Relaxed structures: Ni3Sn

The cell and atoms relaxed within their starting symmetry. The learned potential PET-MAD chose the sites of any additives.

The crystal (Ni3Sn), relaxed in r2SCAN:
{"group": "Pm-3m", "cell": {"a": 3.688}, "sites": [["Ni", "3c", 0, 0.5, 0.5], ["Sn", "1a", 0, 0, 0]]}
